Relaxed structures from a DFT study of an O vacancy holding one H in amorphous In-Ga-Zn oxide (In:Ga:Zn = 5:1:6)

They can include metastable forms and reference structures, such as a clean host or a free molecule. Learned potentials proposed many of the starting structures, and made any amorphous part.

A periodic cell (Ga6HIn30O89Zn36, charge +1), relaxed in r2SCAN:
162
Lattice="12.7547 0 0 0 12.7547 0 0 0 12.7547" pbc="T T T"
O 10.306 0.952 0.004
Zn 12.34 8.457 0.018
In 7.683 11.575 0.005
O 7.292 0.93 0.133
In 1.335 11.635 0.079
O 2.03 1.073 0.276
In 8.83 2.504 0.276
Zn 10.166 6.191 0.311
O 6.985 3.594 0.39
Zn 4.792 10.148 0.351
O 0.947 4.483 0.455
Zn 9.709 9.474 0.624
In 11.821 3.574 0.792
O 3.24 11.332 1.127
In 6.321 5.281 1.33
O 6.869 7.365 1.44
O 9.103 11.17 1.503
O 4.75 1.196 1.637
Zn 3.008 4.524 1.591
O 9.927 7.734 1.57
O 0.321 7.77 1.699
O 3.483 8.43 1.667
O 12.719 12.148 1.659
O 6.131 10.055 1.754
Zn 0.573 5.82 1.855
In 10.627 0.386 1.969
O 12.045 2.063 2.134
In 6.77 1.067 2.15
In 1.201 1.291 2.181
O 11.538 5.191 2.248
O 8.903 1.794 2.304
O 4.74 4.797 2.6
O 8.049 5.059 2.647
In 5.3 8.397 2.696
O 2.328 2.931 2.771
Zn 7.735 10.447 2.834
O 2.164 5.763 2.942
Ga 2.989 11.112 2.925
In 8.362 7.079 3.028
In 11.485 7.821 3.097
In 2.006 7.922 3.174
In 4.37 2.625 3.332
O 1.63 9.984 3.445
O 7.204 12.241 3.495
O 6.414 2.546 3.568
O 11.162 9.774 3.587
In 12.65 11.24 3.574
O 1.916 12.609 3.6
In 8.307 3.299 3.762
O 10.76 12.579 3.916
O 6.253 6.974 4.023
Ga 11.24 4.895 4.067
O 8.164 8.971 4.099
O 4.371 10.678 4.061
Zn 1.709 4.103 4.239
O 10.215 6.553 4.265
O 3.739 7.854 4.441
Zn 8.769 0.071 4.535
In 4.462 5.802 4.529
O 10.122 3.622 4.638
O 0.335 7.609 4.568
Zn 5.556 12.18 4.578
O 4.312 1.014 4.749
Zn 9.722 9.871 4.941
O 3.577 3.984 4.989
O 0.079 4.688 4.98
Ga 2.638 0.408 5.235
O 8.357 1.73 5.469
Zn 12.717 9.205 5.666
In 3.531 9.616 5.746
O 12.704 11.239 5.728
O 1.803 1.869 5.947
In 6.583 7.743 5.909
O 9.267 11.499 5.942
Zn 11.097 12.287 5.868
Zn 0.483 6.3 6.064
Zn 10.051 2.42 6.195
Zn 10.061 7.11 6.158
O 10.83 8.914 6.285
O 2.997 11.738 6.408
O 6.273 12.359 6.379
Zn 3.476 2.776 6.516
O 5.08 6.276 6.616
O 1.674 9.259 6.649
O 5.452 9.279 6.642
In 6.71 1.669 6.835
O 8.223 6.864 6.838
O 11.263 1.127 6.901
O 6.632 3.736 6.88
O 11.529 6.286 7.09
Zn 0.361 1.864 7.224
Zn 8.21 4.823 7.254
Zn 1.233 11.282 7.318
Zn 7.933 11.708 7.292
Zn 4.585 12.29 7.412
O 9.774 3.8 7.522
O 1.732 6.374 7.566
O 4.649 1.477 7.739
Zn 3.591 6.94 7.698
Ga 11.277 4.734 7.926
O 3.488 3.789 8.145
Zn 10.978 9.068 8.144
O 0.622 0.214 8.282
O 0.023 3.605 8.252
In 5.506 4.79 8.28
Zn 1.407 8.34 8.395
O 7.579 0.673 8.538
Zn 5.988 9.555 8.483
Zn 1.79 4.675 8.605
Zn 11.442 12.713 8.558
O 3.4 8.569 8.845
O 7.626 10.551 8.778
Zn 8.015 7.258 8.928
O 4.873 11.177 8.992
O 7.567 5.356 9.091
O 10.89 10.893 9.104
O 1.388 10.563 9.192
Ga 4.057 2.261 9.345
O 12.441 8.334 9.328
O 4.342 6.131 9.401
O 9.657 8.187 9.368
O 10.881 5.003 9.789
Zn 1.587 0.141 9.942
Zn 8.911 1.107 9.876
O 10.844 1.361 9.855
O 6.563 8.195 9.88
Zn 11.853 3.192 9.959
In 6.424 12.199 10.001
O 2.416 1.906 10.076
O 5.205 3.607 10.117
In 3.263 10.318 10.072
Zn 11.11 7.077 10.201
In 9.147 10.116 10.247
Zn 4.693 7.803 10.251
In 12.486 10.209 10.452
In 8.909 4.69 10.602
O 1.897 4.751 10.572
O 5.078 1.062 10.708
O 8.446 12.105 10.848
O 8.294 2.705 10.861
In 4.03 5.112 11.185
O 2.798 11.976 11.239
O 12.751 12.268 11.242
Ga 11.587 0.88 11.502
In 6.249 2.534 11.586
O 4.084 9.078 11.609
O 12.501 2.534 11.663
Zn 0.836 5.875 11.717
O 8.753 6.438 11.702
In 1.879 2.892 11.848
O 10.975 9.611 11.864
O 11.873 6.698 11.973
In 7.092 7.663 12.03
O 5.696 11.55 12.027
O 8.134 9.514 12.074
O 5.515 6.204 12.193
H 2.204 6.852 12.156
O 1.097 9.617 12.166
In 4.114 0.279 12.608
O 10.069 4.185 12.642
O 3.655 3.733 12.683
Zn 2.592 8.355 12.699

A periodic cell (Ga6HIn30O89Zn36, charge +1), relaxed in HSE06:
162
Lattice="12.7547 0 0 0 12.7547 0 0 0 12.7547" pbc="T T T"
O 10.338 0.973 0.039
Zn 12.337 8.452 0.019
O 7.324 0.945 0.134
In 1.344 11.642 0.082
O 2.047 1.08 0.27
In 8.839 2.516 0.274
O 7.004 3.619 0.349
Zn 10.175 6.185 0.302
Zn 4.798 10.17 0.351
O 0.954 4.497 0.452
Zn 9.677 9.45 0.601
In 11.845 3.592 0.784
O 3.232 11.337 1.136
In 6.329 5.263 1.332
O 6.875 7.334 1.428
O 9.027 11.096 1.492
O 4.767 1.201 1.617
Zn 3.012 4.535 1.596
O 9.925 7.719 1.574
O 0.302 7.768 1.711
O 3.447 8.373 1.68
O 12.744 12.183 1.67
O 6.055 9.994 1.801
Zn 0.574 5.825 1.864
In 10.697 0.515 2.01
In 6.777 1.064 2.133
O 12.118 2.113 2.143
In 1.252 1.292 2.176
O 11.545 5.18 2.248
O 8.919 1.82 2.295
O 4.744 4.814 2.596
O 8.035 5.065 2.668
In 5.27 8.308 2.654
O 2.359 2.929 2.77
Zn 7.676 10.42 2.82
Ga 2.976 11.117 2.93
O 2.159 5.764 2.955
In 8.361 7.077 3.021
In 11.475 7.82 3.101
In 1.987 7.924 3.19
In 4.387 2.632 3.329
O 1.608 9.989 3.409
O 6.426 2.564 3.509
O 7.181 12.245 3.474
O 11.179 9.763 3.607
In 12.64 11.238 3.553
O 1.927 12.622 3.603
In 8.31 3.3 3.752
O 10.745 12.574 3.892
O 6.227 6.966 4.023
Ga 11.243 4.886 4.062
O 8.165 8.947 4.09
O 4.326 10.723 4.1
Zn 1.717 4.1 4.233
O 10.221 6.544 4.258
O 3.719 7.851 4.448
Zn 8.74 0.062 4.528
In 4.442 5.806 4.53
O 10.127 3.603 4.609
O 0.327 7.612 4.569
Zn 5.547 12.202 4.581
O 4.314 1.045 4.754
Zn 9.714 9.858 4.939
O 3.59 3.988 4.983
O 0.08 4.685 4.971
Ga 2.649 0.411 5.236
O 8.337 1.732 5.464
Zn 12.71 9.221 5.648
In 3.533 9.623 5.744
O 12.705 11.251 5.702
Zn 11.093 12.293 5.843
In 6.557 7.718 5.903
O 9.261 11.499 5.927
O 1.814 1.864 5.957
Zn 0.467 6.294 6.066
Zn 10.041 2.415 6.182
Zn 10.058 7.108 6.153
O 10.826 8.912 6.294
O 3.001 11.755 6.421
O 6.274 12.371 6.384
Zn 3.487 2.776 6.513
O 5.071 6.261 6.614
O 5.44 9.25 6.644
O 1.68 9.277 6.644
O 8.204 6.865 6.827
O 11.254 1.118 6.899
In 6.721 1.664 6.862
O 6.624 3.719 6.91
O 11.517 6.275 7.093
Zn 0.358 1.855 7.218
Zn 8.198 4.818 7.261
Zn 1.238 11.288 7.315
Zn 7.93 11.701 7.287
Zn 4.588 12.297 7.423
O 9.775 3.808 7.495
O 1.73 6.377 7.567
Zn 3.591 6.934 7.715
O 4.665 1.479 7.756
Ga 11.271 4.726 7.928
O 3.494 3.782 8.148
Zn 10.973 9.08 8.152
O 0.622 0.213 8.289
O 0.015 3.603 8.257
In 5.5 4.783 8.286
Zn 1.409 8.345 8.388
O 7.579 0.667 8.55
Zn 5.98 9.557 8.485
Zn 1.794 4.675 8.607
Zn 11.45 12.72 8.572
O 7.623 10.55 8.778
Zn 8.006 7.257 8.914
O 3.393 8.565 8.869
O 4.875 11.179 9.01
O 7.568 5.351 9.094
O 10.885 10.895 9.123
O 1.389 10.575 9.211
Ga 4.065 2.263 9.349
O 12.442 8.351 9.328
O 4.35 6.119 9.408
O 9.648 8.186 9.366
O 10.865 4.99 9.785
Zn 8.913 1.105 9.885
O 10.848 1.354 9.88
O 6.55 8.181 9.87
Zn 1.59 0.139 9.952
Zn 11.849 3.189 9.965
In 6.425 12.194 10.005
O 2.44 1.896 10.097
O 5.211 3.6 10.124
In 3.259 10.319 10.075
Zn 11.114 7.089 10.195
In 9.136 10.105 10.238
Zn 4.685 7.798 10.269
In 12.482 10.213 10.46
O 1.911 4.745 10.573
In 8.906 4.691 10.595
O 5.103 1.061 10.723
O 8.443 12.096 10.838
O 8.31 2.714 10.86
In 4.044 5.102 11.185
O 2.81 11.969 11.252
O 0 12.269 11.258
Ga 11.602 0.886 11.521
In 6.275 2.529 11.572
O 4.078 9.097 11.615
O 12.519 2.538 11.668
Zn 0.853 5.878 11.716
O 8.748 6.416 11.704
In 1.892 2.899 11.845
O 10.971 9.6 11.859
O 11.879 6.696 11.96
In 7.098 7.64 12.016
O 8.111 9.496 12.037
H 2.219 6.865 12.134
O 5.723 11.568 12.051
O 5.506 6.216 12.189
O 1.082 9.634 12.178
In 4.119 0.281 12.606
O 10.089 4.172 12.649
O 3.644 3.75 12.68
Zn 2.584 8.379 12.703
In 7.71 11.589 12.74

A periodic cell (Ga6In30O90Zn36), relaxed in r2SCAN:
162
Lattice="12.7547 0 0 0 12.7547 0 0 0 12.7547" pbc="T T T"
Zn 12.384 8.461 0.004
In 7.622 11.531 0.019
O 7.275 0.88 0.133
In 1.313 11.64 0.057
In 8.803 2.453 0.242
O 2.015 1.058 0.284
Zn 10.197 6.17 0.332
Zn 4.762 10.156 0.357
O 0.926 4.376 0.496
O 6.927 3.459 0.578
Zn 9.731 9.483 0.603
In 11.785 3.508 0.793
O 3.225 11.353 1.115
In 6.372 5.279 1.37
Zn 2.999 4.578 1.511
O 6.885 7.398 1.453
O 9.126 11.181 1.478
O 4.727 1.211 1.64
O 9.938 7.747 1.565
O 12.708 12.13 1.648
O 0.35 7.765 1.687
O 3.545 8.553 1.704
O 6.189 10.119 1.702
Zn 0.572 5.803 1.802
In 10.61 0.346 1.933
In 6.755 1.123 2.129
In 1.191 1.3 2.185
O 12.022 2.034 2.174
O 11.517 5.192 2.209
O 8.904 1.794 2.302
O 4.724 4.824 2.575
O 2.328 2.947 2.745
O 8.072 5.089 2.676
In 5.362 8.472 2.709
Zn 7.776 10.499 2.834
O 2.161 5.782 2.915
Ga 2.988 11.096 2.905
In 8.38 7.117 3.028
In 11.504 7.825 3.077
In 2.023 7.926 3.156
In 4.357 2.654 3.313
O 1.628 9.982 3.448
O 7.195 12.278 3.477
O 6.4 2.572 3.591
O 11.169 9.77 3.591
In 12.649 11.245 3.563
O 1.912 12.604 3.588
In 8.31 3.297 3.753
O 10.732 12.562 3.891
Ga 11.224 4.903 4.036
O 6.244 7.007 4.032
O 4.386 10.668 4.034
O 8.165 9.007 4.078
Zn 1.707 4.137 4.185
O 10.217 6.572 4.244
Zn 8.758 0.1 4.521
In 4.447 5.821 4.513
O 3.713 7.854 4.47
O 0.335 7.614 4.553
Zn 5.545 12.205 4.55
O 4.299 1.031 4.73
O 10.104 3.655 4.662
O 0.073 4.702 4.923
Zn 9.723 9.885 4.941
O 3.562 4.006 4.979
Ga 2.631 0.418 5.219
O 8.331 1.748 5.473
Zn 12.701 9.207 5.645
In 3.519 9.628 5.74
O 12.686 11.243 5.709
Zn 11.078 12.29 5.838
O 1.793 1.862 5.949
In 6.553 7.74 5.936
O 9.241 11.514 5.929
Zn 0.443 6.293 6.044
Zn 10.045 7.104 6.143
Zn 10.02 2.429 6.211
O 10.819 8.906 6.278
O 2.994 11.742 6.386
O 6.242 12.389 6.36
Zn 3.448 2.797 6.511
O 5.066 6.286 6.636
O 1.652 9.285 6.634
O 5.448 9.309 6.625
In 6.667 1.698 6.828
O 8.208 6.864 6.83
O 11.247 1.129 6.853
O 6.563 3.759 6.909
O 11.486 6.229 7.048
Zn 0.33 1.865 7.219
Zn 8.149 4.833 7.253
Zn 1.22 11.288 7.299
Zn 7.898 11.74 7.275
Zn 4.563 12.318 7.409
O 1.71 6.416 7.531
O 9.687 3.784 7.553
Zn 3.566 6.961 7.677
O 4.613 1.502 7.751
Ga 11.217 4.684 7.909
O 12.75 3.616 8.141
O 3.455 3.815 8.137
Zn 10.967 9.057 8.138
O 0.595 0.196 8.257
In 5.468 4.818 8.346
Zn 1.394 8.379 8.385
O 7.512 0.69 8.534
Zn 1.771 4.714 8.528
Zn 5.974 9.587 8.473
Zn 11.399 12.71 8.523
O 7.62 10.553 8.733
O 3.416 8.62 8.78
Zn 8.018 7.259 8.924
O 4.858 11.208 8.988
O 7.553 5.367 9.107
O 10.875 10.868 9.083
O 1.381 10.545 9.177
O 12.43 8.332 9.326
Ga 4.025 2.301 9.361
O 4.234 6.139 9.437
O 9.641 8.204 9.367
O 10.725 1.242 9.799
O 10.898 5.068 9.768
Zn 1.546 0.149 9.927
Zn 8.835 1.13 9.877
O 6.556 8.193 9.859
In 6.375 12.251 10.022
O 2.39 1.898 10.069
Zn 12.332 3.66 10.109
In 3.253 10.336 10.076
O 5.122 3.668 10.154
Zn 11.089 7.098 10.231
Zn 4.676 7.841 10.18
In 9.114 10.146 10.209
O 1.371 4.551 10.446
In 12.474 10.22 10.438
In 8.946 4.674 10.585
O 5.057 1.117 10.737
O 8.193 2.739 10.882
O 8.376 12.09 10.851
O 2.775 11.995 11.224
O 12.728 12.278 11.224
In 4.01 5.286 11.335
Ga 11.531 0.907 11.394
O 4.129 9.094 11.572
O 12.468 2.508 11.652
In 6.139 2.641 11.656
O 8.836 6.448 11.67
Zn 0.829 5.864 11.752
In 1.869 2.861 11.86
O 11.012 9.61 11.875
O 11.873 6.703 12.001
In 7.149 7.641 12.015
O 5.642 11.556 12.01
O 8.151 9.504 12.055
O 1.143 9.603 12.141
O 5.768 6.048 12.174
O 2.553 6.524 12.234
In 4.097 0.29 12.608
O 3.671 3.684 12.624
O 10.04 4.159 12.64
O 10.322 0.971 12.741
Zn 2.66 8.352 12.703

A periodic cell (Ga6HIn30O89Zn36, charge -1), relaxed in r2SCAN:
162
Lattice="12.7547 0 0 0 12.7547 0 0 0 12.7547" pbc="T T T"
In 1.266 11.623 0.014
In 7.533 11.296 0.051
O 7.366 0.591 0.204
O 2.033 1.167 0.236
In 8.794 2.23 0.257
Zn 4.564 10.067 0.373
O 1.012 4.353 0.516
Zn 10.334 6.085 0.483
Zn 9.789 9.441 0.635
In 11.807 3.516 0.742
O 6.84 2.988 0.882
O 3.125 11.381 1.104
O 6.853 7.113 1.379
Zn 3.042 4.554 1.549
In 6.538 4.959 1.459
O 3.5 8.434 1.461
O 9.086 11.041 1.562
Zn 0.561 5.874 1.65
O 9.887 7.691 1.672
O 6.153 9.92 1.666
O 12.733 12.115 1.658
O 4.653 1.094 1.802
O 0.291 7.825 1.762
In 10.636 0.283 1.95
In 6.728 1.051 2.121
In 1.196 1.353 2.139
O 12.019 2.028 2.119
O 11.531 5.195 2.171
O 8.929 1.633 2.362
In 5.3 8.21 2.517
O 4.787 4.791 2.602
O 2.373 2.959 2.76
O 8.18 4.958 2.759
O 2.145 5.808 2.816
Zn 7.683 10.412 2.88
Ga 2.932 11.257 2.901
In 8.382 7.015 3.076
In 2.022 7.954 3.055
In 11.482 7.814 3.152
In 4.388 2.645 3.387
O 1.691 10.015 3.509
O 7.169 12.207 3.515
In 12.655 11.254 3.599
O 1.828 12.691 3.622
O 6.426 2.456 3.702
O 11.192 9.759 3.687
In 8.373 3.139 3.803
O 10.797 12.544 3.926
Ga 11.255 4.854 4.009
O 6.315 6.946 3.994
O 4.321 10.868 3.985
Zn 1.736 4.238 4.122
O 8.154 8.927 4.189
O 10.234 6.496 4.293
O 3.794 7.87 4.253
Zn 8.75 0.054 4.51
O 10.242 3.491 4.562
In 4.542 5.842 4.58
O 0.381 7.617 4.561
Zn 5.513 12.287 4.577
O 4.22 1.112 4.862
O 0.107 4.732 4.905
O 3.556 4.076 4.989
Zn 9.722 9.871 5.011
Ga 2.542 0.464 5.272
O 8.394 1.7 5.535
In 3.471 9.68 5.546
Zn 12.711 9.202 5.648
In 6.689 7.949 5.796
O 12.7 11.224 5.761
Zn 11.074 12.263 5.883
O 9.227 11.513 5.955
O 1.744 1.887 6.07
Zn 0.46 6.301 6.051
Zn 10.12 2.395 6.199
Zn 10.07 7.061 6.193
O 5.462 9.506 6.233
O 10.839 8.873 6.315
O 2.941 11.771 6.401
O 6.2 12.475 6.375
Zn 3.414 2.844 6.506
O 5.085 6.461 6.619
O 1.718 9.219 6.603
O 6.53 3.806 6.837
O 8.192 6.875 6.785
O 11.274 1.081 6.928
In 6.691 1.742 6.858
O 11.54 6.227 7.091
Zn 8.142 4.83 7.228
Zn 1.225 11.249 7.34
Zn 7.805 11.707 7.276
Zn 0.311 1.869 7.373
O 9.715 3.829 7.409
Zn 4.485 12.471 7.376
O 1.746 6.526 7.585
Zn 3.591 7.177 7.73
O 4.613 1.62 7.793
Ga 11.194 4.698 7.974
O 3.423 3.945 8.096
Zn 5.686 9.824 8.146
O 12.747 3.658 8.229
In 5.435 4.939 8.243
Zn 10.903 8.991 8.192
O 0.588 0.132 8.347
Zn 1.125 8.323 8.301
O 7.555 10.141 8.342
O 7.429 0.634 8.57
Zn 1.746 4.799 8.579
O 4.001 8.889 8.617
Zn 11.364 12.609 8.573
Zn 7.975 7.227 8.833
O 4.796 11.446 9.001
O 7.552 5.326 9.076
O 1.326 10.264 9.103
O 10.767 10.8 9.133
Ga 3.986 2.465 9.338
O 4.325 6.305 9.447
O 9.59 8.134 9.359
O 12.305 8.235 9.417
O 10.632 1.147 9.814
O 10.757 5.029 9.802
Zn 8.763 0.992 9.917
Zn 1.537 0.282 9.991
O 2.361 2.04 10.036
In 3.194 10.389 10.008
O 5.144 3.758 10.054
In 8.778 9.96 10.075
Zn 12.292 3.888 10.243
Zn 4.924 8.039 10.197
O 6.815 8.069 10.158
In 6.17 12.441 10.193
O 1.334 4.707 10.493
Zn 10.921 7.071 10.48
In 12.382 10.164 10.466
In 8.793 4.665 10.729
O 8.14 11.885 10.744
O 4.997 1.296 10.94
O 8.144 2.644 10.944
O 2.734 12.05 11.178
O 12.706 12.276 11.19
Ga 11.536 0.929 11.37
In 4.491 5.466 11.371
O 3.939 9.129 11.491
O 12.468 2.535 11.623
In 6.132 2.901 11.691
O 9.167 6.497 11.683
In 1.919 3.014 11.833
Zn 1.207 6.148 11.759
O 6.628 5.135 12.015
O 11.073 9.421 11.966
O 11.988 6.518 12.111
H 4.949 7.05 12.132
In 7.343 7.427 12.085
O 8.206 9.401 12.113
O 1.12 9.645 12.062
O 5.499 11.512 12.081
Zn 2.555 8.056 12.429
O 3.759 3.917 12.565
In 4.058 0.314 12.684
O 10.351 0.831 12.734
O 9.937 4.027 12.734
Zn 12.507 8.355 12.728

A periodic cell (Ga6HIn30O89Zn36, charge -1), relaxed in HSE06:
162
Lattice="12.7547 0 0 0 12.7547 0 0 0 12.7547" pbc="T T T"
In 7.552 11.29 0.034
In 1.278 11.637 0.021
O 10.43 0.903 0.061
O 7.443 0.583 0.229
O 2.065 1.187 0.227
In 8.812 2.241 0.258
Zn 4.558 10.083 0.386
O 1.024 4.391 0.484
Zn 10.322 6.075 0.47
Zn 9.735 9.383 0.596
In 11.845 3.556 0.712
O 6.863 2.989 0.854
O 3.122 11.4 1.119
O 6.845 7.093 1.349
Zn 3.052 4.579 1.544
In 6.533 4.945 1.452
O 3.448 8.389 1.484
O 8.946 10.877 1.553
Zn 0.562 5.882 1.665
O 9.871 7.657 1.672
O 6.043 9.861 1.716
O 0.02 12.2 1.678
O 4.679 1.111 1.787
O 0.264 7.824 1.773
In 10.784 0.552 2.049
In 6.744 1.056 2.101
In 1.29 1.359 2.138
O 12.159 2.163 2.168
O 11.537 5.192 2.169
O 8.965 1.69 2.372
In 5.25 8.124 2.478
O 4.793 4.805 2.594
O 2.419 2.976 2.748
O 8.149 4.966 2.773
O 2.143 5.816 2.822
Zn 7.583 10.369 2.874
Ga 2.915 11.247 2.912
In 8.363 7.013 3.059
In 11.461 7.813 3.149
In 1.993 7.958 3.074
In 4.412 2.659 3.378
O 1.642 10.024 3.453
O 7.141 12.212 3.495
In 12.631 11.252 3.571
O 1.856 12.703 3.628
O 6.441 2.467 3.655
O 11.192 9.75 3.694
In 8.368 3.157 3.808
O 10.796 12.545 3.91
Ga 11.26 4.848 3.999
O 6.279 6.938 3.976
O 4.274 10.894 4.037
Zn 1.745 4.239 4.11
O 8.129 8.889 4.208
O 10.232 6.489 4.277
O 3.758 7.864 4.274
Zn 8.712 0.044 4.503
O 10.237 3.491 4.553
In 4.52 5.851 4.583
O 0.362 7.625 4.559
Zn 5.502 12.312 4.577
O 4.229 1.145 4.866
O 0.111 4.734 4.89
O 3.568 4.084 4.978
Zn 9.705 9.854 5.003
Ga 2.565 0.459 5.275
O 8.376 1.701 5.529
Zn 12.698 9.221 5.627
In 3.488 9.673 5.574
O 12.697 11.238 5.733
In 6.683 7.922 5.771
O 9.219 11.51 5.932
Zn 11.068 12.268 5.868
Zn 0.447 6.303 6.044
O 1.757 1.877 6.067
Zn 10.104 2.39 6.196
Zn 10.065 7.062 6.176
O 10.829 8.874 6.32
O 5.458 9.454 6.269
O 2.953 11.785 6.423
O 6.206 12.475 6.378
Zn 3.434 2.833 6.484
O 5.091 6.434 6.614
O 1.716 9.245 6.592
O 8.18 6.869 6.778
O 11.262 1.072 6.935
In 6.705 1.727 6.889
O 6.537 3.78 6.865
O 11.529 6.222 7.08
Zn 8.142 4.825 7.232
Zn 0.312 1.857 7.35
Zn 1.227 11.256 7.332
Zn 7.802 11.684 7.27
O 9.723 3.831 7.402
Zn 4.503 12.46 7.399
O 1.75 6.54 7.576
Zn 3.609 7.159 7.73
O 4.629 1.609 7.803
Ga 11.202 4.695 7.961
O 3.433 3.93 8.078
O 12.75 3.656 8.207
In 5.443 4.925 8.243
Zn 10.9 8.995 8.197
Zn 5.689 9.79 8.18
Zn 1.147 8.342 8.303
O 0.592 0.135 8.355
O 7.555 10.148 8.374
O 7.432 0.628 8.582
Zn 1.764 4.81 8.563
O 3.98 8.875 8.643
Zn 11.38 12.626 8.603
Zn 7.965 7.224 8.834
O 4.81 11.43 9.025
O 7.569 5.309 9.08
O 1.335 10.279 9.118
O 10.774 10.805 9.15
Ga 3.985 2.473 9.318
O 4.308 6.264 9.439
O 9.579 8.137 9.358
O 12.312 8.256 9.406
O 10.778 5.016 9.789
Zn 8.762 0.99 9.931
O 10.632 1.131 9.862
Zn 1.544 0.284 10.003
O 5.151 3.741 10.042
In 3.195 10.393 10.018
O 2.392 2.03 10.055
O 6.75 7.996 10.139
In 8.806 9.976 10.069
Zn 12.322 3.868 10.211
Zn 4.864 8.006 10.229
In 6.175 12.432 10.206
O 1.349 4.698 10.472
Zn 10.921 7.093 10.478
In 12.386 10.161 10.477
In 8.841 4.652 10.689
O 8.142 11.89 10.746
O 8.171 2.661 10.947
O 5.044 1.29 10.973
O 2.746 12.049 11.191
O 12.714 12.281 11.208
Ga 11.557 0.936 11.403
In 4.489 5.446 11.359
O 3.921 9.152 11.511
O 12.495 2.542 11.619
In 6.163 2.914 11.667
Zn 1.184 6.141 11.738
O 9.138 6.46 11.671
In 1.936 3.027 11.826
O 11.049 9.399 11.945
O 6.575 5.13 12.026
O 8.161 9.377 12.04
O 11.965 6.521 12.102
H 4.878 7.04 12.13
In 7.327 7.4 12.05
O 1.083 9.676 12.085
O 5.526 11.528 12.11
Zn 2.542 8.061 12.444
O 3.744 3.935 12.555
In 4.074 0.322 12.685
O 9.967 4.016 12.733
Zn 12.492 8.355 12.735

A periodic cell (Ga6HIn30O89Zn36, charge +1), relaxed in r2SCAN:
162
Lattice="12.7547 0 0 0 12.7547 0 0 0 12.7547" pbc="T T T"
In 7.602 11.517 0.036
In 1.293 11.689 0.036
O 7.319 0.909 0.119
Zn 10.15 6.301 0.115
O 2.044 1.109 0.295
In 8.882 2.566 0.263
Zn 4.651 10.09 0.372
O 6.975 3.5 0.488
Zn 9.692 9.457 0.577
O 1.073 4.616 0.683
In 11.877 3.858 0.899
O 3.193 11.38 1.105
H 0.423 6.871 1.278
In 6.393 5.251 1.357
O 6.926 7.346 1.41
Zn 3.044 4.628 1.538
O 9.948 7.698 1.496
O 3.574 8.399 1.514
O 9.037 11.074 1.492
O 0.362 7.796 1.571
O 4.737 1.204 1.675
O 12.715 12.25 1.657
O 6.07 10.06 1.753
In 10.704 0.573 1.967
In 6.798 1.125 2.109
O 12.083 2.233 2.149
In 1.198 1.348 2.176
O 8.943 1.854 2.307
O 4.772 4.709 2.544
O 11.737 5.336 2.59
In 5.348 8.346 2.645
O 8.093 5.037 2.663
Zn 7.683 10.444 2.832
O 2.254 3.007 2.882
Zn 0.861 5.003 2.932
Ga 2.955 11.211 2.903
O 2.492 5.948 2.996
In 8.37 7.074 3.007
In 11.496 7.636 3.009
In 2.071 8.01 3.061
In 4.398 2.657 3.308
O 1.584 10.027 3.268
In 12.578 11.224 3.502
O 7.185 12.269 3.462
O 6.445 2.521 3.601
O 11.242 9.617 3.599
O 1.898 12.677 3.621
In 8.335 3.297 3.798
O 10.744 12.536 3.848
O 6.204 6.882 3.973
O 8.118 8.956 4.084
O 4.288 10.856 4.096
O 10.101 6.618 4.274
In 4.291 5.816 4.413
O 3.798 8.003 4.366
Zn 8.759 0.029 4.5
Ga 11.204 5.006 4.458
O 0.386 7.534 4.456
Zn 5.566 12.272 4.573
O 4.297 1.115 4.85
Zn 1.773 3.396 4.811
O 10.101 3.641 4.794
O 0.311 4.614 4.843
Zn 9.734 9.806 4.879
O 3.682 3.918 5.045
Ga 2.648 0.385 5.256
O 8.363 1.675 5.484
Zn 12.702 9.164 5.534
In 3.55 9.67 5.736
O 12.686 11.22 5.663
In 6.495 7.69 5.847
Zn 11.092 12.285 5.83
O 9.279 11.447 5.898
O 1.817 1.867 6.015
Zn 0.59 6.279 5.973
Zn 9.965 7.145 6.171
Zn 9.976 2.377 6.311
O 10.853 8.85 6.266
O 6.271 12.349 6.389
Zn 3.798 2.663 6.524
O 11.396 5.823 6.492
O 1.656 9.244 6.537
O 2.983 11.763 6.459
O 4.981 6.271 6.569
O 5.463 9.284 6.607
O 8.152 6.833 6.803
O 11.289 1.125 6.852
In 6.758 1.636 6.893
O 6.555 3.695 6.883
Zn 8.127 4.81 7.203
Zn 0.35 1.887 7.344
Zn 1.184 11.286 7.268
Zn 7.947 11.664 7.269
O 1.676 6.388 7.533
Zn 4.601 12.254 7.453
Zn 3.527 6.991 7.62
O 9.626 3.727 7.686
O 4.7 1.43 7.842
Ga 11.214 4.608 7.844
O 3.487 3.737 8.127
Zn 10.93 9.183 8.1
O 0.035 3.656 8.199
O 0.619 0.206 8.275
In 5.441 4.808 8.273
Zn 1.376 8.454 8.348
Zn 5.983 9.563 8.45
Zn 11.407 0.024 8.554
O 7.576 0.636 8.574
Zn 1.855 4.704 8.559
O 3.378 8.616 8.742
O 7.624 10.53 8.757
Zn 8.002 7.265 8.893
O 7.491 5.368 9.036
O 4.849 11.142 9.03
O 1.373 10.548 9.111
O 10.842 10.945 9.052
O 12.401 8.406 9.237
O 9.638 8.209 9.29
Ga 4.059 2.274 9.409
O 4.181 6.103 9.381
O 10.922 5.191 9.646
O 10.763 1.332 9.815
O 6.517 8.155 9.821
Zn 1.575 0.214 9.94
Zn 8.89 1.062 9.935
In 6.389 12.179 10.03
O 2.398 1.968 10.11
Zn 4.643 7.824 10.098
In 3.19 10.308 10.111
O 5.183 3.654 10.153
Zn 12.391 3.943 10.203
Zn 11.154 7.174 10.173
In 9.127 10.11 10.248
In 8.95 4.671 10.409
In 12.444 10.348 10.382
O 1.483 4.699 10.535
O 5.081 1.085 10.746
O 8.305 2.75 10.875
O 8.379 12.059 10.88
In 4.036 5.206 11.244
O 2.782 12.022 11.209
O 12.737 12.424 11.214
Ga 11.582 1.091 11.421
O 8.757 6.428 11.514
In 6.264 2.563 11.595
O 4.059 9.004 11.555
O 12.477 2.728 11.718
O 10.901 9.607 11.754
In 1.859 2.914 11.909
Zn 1.188 6.069 11.926
O 11.971 6.697 11.939
In 7.086 7.63 11.965
O 8.087 9.466 12.041
O 1.027 9.756 11.999
O 5.62 11.511 12.052
O 5.61 6.138 12.223
Zn 12.418 8.51 12.536
In 4.115 0.278 12.623
O 3.648 3.745 12.637
Zn 2.875 7.776 12.55
O 10.343 1.038 12.747
O 10.109 4.294 12.71
